Relaxed crystal structures

Sc10In3Te3 (P-62m), relaxed in PBEsol:
{"group": "P-62m", "cell": {"a": 8.361, "c": 5.913}, "sites": [["Sc", "3f", 0.2367, 0, 0], ["Sc", "3g", 0.759, 0, 0.5], ["Sc", "4h", "1/3", "2/3", 0.2497], ["In", "3f", 0.6082, 0, 0], ["Te", "3g", 0.3898, 0, 0.5]]}

Pb4InTe5 (C2/m), relaxed in r2SCAN+rVV10:
{"group": "C2/m", "cell": {"a": 15.127, "b": 4.534, "c": 11.183, "beta": 119.73}, "sites": [["In", "2a", 0, 0, 0], ["Pb", "4i", 0.8018, 0, 0.1958], ["Pb", "4i", 0.6029, 0, 0.4021], ["Te", "2c", 0, 0, 0.5], ["Te", "4i", 0.1969, 0, 0.292], ["Te", "4i", 0.4054, 0, 0.096]]}
